Relaxed surfaces of SbSe (P-3m1)

Miller indices refer to the conventional cell with roughly a = 4.1 Å, c = 24.8 Å. A slab's termination, or an adsorbate's site, needn't be the most stable one. Unless it was free, the lattice is the bulk crystal's, which may come from another functional.

A (0001) slab (6 Sb and 6 Se atoms), relaxed in r2SCAN+D4:
12
Lattice="4.0759 0 0 -2.0379 3.5298 0 0 0 34.9981" pbc="T T F"
Se 0 2.353 7.146
Sb 0 0 8.652
Se 2.038 1.177 10.52
Sb 0 2.353 12.36
Se 0 0 13.897
Sb 2.038 1.177 16.694
Sb 0 2.353 18.304
Se 0 0 21.101
Sb 2.038 1.177 22.638
Se 0 2.353 24.478
Sb 0 0 26.346
Se 2.038 1.177 27.852
